Relaxed crystal structures

Ni4Ta7VO24 (P1), relaxed in r2SCAN+U:
{"group": "P1", "cell": {"a": 9.428, "b": 4.715, "c": 9.055, "alpha": 89.93, "beta": 90.19, "gamma": 90.43}, "sites": [["Ni", "1a", 0, 0, 0], ["Ni", "1a", 0.5013, -0.0049, -0.0013], ["Ni", "1a", 0.2493, 0.4919, 0.4957], ["Ni", "1a", 0.7542, 0.4981, 0.4964], ["V", "1a", 0.0088, -0.0464, 0.3293], ["Ta", "1a", 0.5112, -0.0267, 0.3286], ["Ta", "1a", -0.0088, 0.0287, 0.6615], ["Ta", "1a", 0.4921, 0.0189, 0.667], ["Ta", "1a", 0.2456, 0.5219, 0.8322], ["Ta", "1a", 0.7471, 0.5166, 0.8285], ["Ta", "1a", 0.2525, 0.4651, 0.1732], ["Ta", "1a", 0.7624, 0.4712, 0.1669], ["O", "1a", 0.1522, 0.3092, -0.0011], ["O", "1a", 0.6592, 0.3046, -0.0016], ["O", "1a", 0.3424, 0.6904, 0.001], ["O", "1a", 0.8493, 0.6871, -0.0018], ["O", "1a", 0.4058, 0.1872, 0.4956], ["O", "1a", 0.907, 0.1865, 0.4911], ["O", "1a", 0.0928, 0.81, 0.4852], ["O", "1a", 0.5972, 0.8059, 0.5001], ["O", "1a", 0.1453, 0.2819, 0.3236], ["O", "1a", 0.6502, 0.2962, 0.3243], ["O", "1a", 0.1502, 0.2964, 0.6699], ["O", "1a", 0.6506, 0.2958, 0.6718], ["O", "1a", 0.3516, 0.6963, 0.3231], ["O", "1a", 0.8583, 0.7101, 0.3239], ["O", "1a", 0.3509, 0.7015, 0.6701], ["O", "1a", 0.8546, 0.6996, 0.6701], ["O", "1a", 0.3975, 0.2057, 0.8257], ["O", "1a", 0.8979, 0.2032, 0.8233], ["O", "1a", 0.4011, 0.1932, 0.1721], ["O", "1a", 0.9049, 0.1924, 0.178], ["O", "1a", 0.1, 0.8011, 0.8209], ["O", "1a", 0.6003, 0.798, 0.824], ["O", "1a", 0.0981, 0.799, 0.1824], ["O", "1a", 0.607, 0.7894, 0.1718]]}
